Relaxed crystal structures

Ba2Nb15O32 (R-3), relaxed in r2SCAN:
{"group": "R-3", "cell": {"a": 7.804, "c": 35.6}, "sites": [["Ba", "6c", 0, 0, 0.3617], ["Nb", "3a", 0, 0, 0], ["Nb", "6c", 0, 0, 0.1393], ["Nb", "18f", 0.0233, 0.2167, 0.533], ["Nb", "18f", 0.0685, 0.4786, 0.4003], ["O", "6c", 0, 0, 0.238], ["O", "18f", 0.014, 0.2175, 0.0321], ["O", "18f", 0.031, 0.2328, 0.4316], ["O", "18f", 0.0577, 0.2344, 0.2934], ["O", "18f", 0.0622, 0.2353, 0.8959], ["O", "18f", 0.0705, 0.2396, 0.1668]]}

Ba4Ir2O9 (P-3m1), relaxed in r2SCAN:
{"group": "P-3m1", "cell": {"a": 5.855, "c": 8.039}, "sites": [["Ba", "1a", 0, 0, 0], ["Ba", "1b", 0, 0, 0.5], ["Ba", "2d", "1/3", "2/3", 0.2745], ["Ir", "2d", "1/3", "2/3", 0.8539], ["O", "3e", 0.5, 0, 0], ["O", "6i", 0.1791, 0.8209, 0.7198]]}

Ba2MnO4 (I4/mmm), relaxed in r2SCAN:
{"group": "I4/mmm", "cell": {"a": 3.922, "c": 13.256}, "sites": [["Ba", "4e", 0, 0, 0.3562], ["Mn", "2a", 0, 0, 0], ["O", "4c", 0, 0.5, 0], ["O", "4e", 0, 0, 0.1446]]}

Ba2MnO4 (Pnma), relaxed in r2SCAN:
{"group": "Pnma", "cell": {"a": 7.665, "b": 5.786, "c": 10.458}, "sites": [["Ba", "4c", 0.0003, 0.25, 0.1966], ["Ba", "4c", 0.3589, 0.25, 0.9167], ["Mn", "4c", 0.2873, 0.25, 0.5758], ["O", "4c", 0.0159, 0.25, 0.8929], ["O", "4c", 0.1748, 0.25, 0.4217], ["O", "8d", 0.2009, 0.0009, 0.6425]]}

Ba3IrO5 (P4/mmm), relaxed in r2SCAN:
{"group": "P4/mmm", "cell": {"a": 4.001, "c": 9.401}, "sites": [["Ir", "1a", 0, 0, 0], ["Ba", "2h", 0.5, 0.5, 0.2072], ["Ba", "1b", 0, 0, 0.5], ["O", "2f", 0, 0.5, 0], ["O", "2g", 0, 0, 0.2198], ["O", "1d", 0.5, 0.5, 0.5]]}
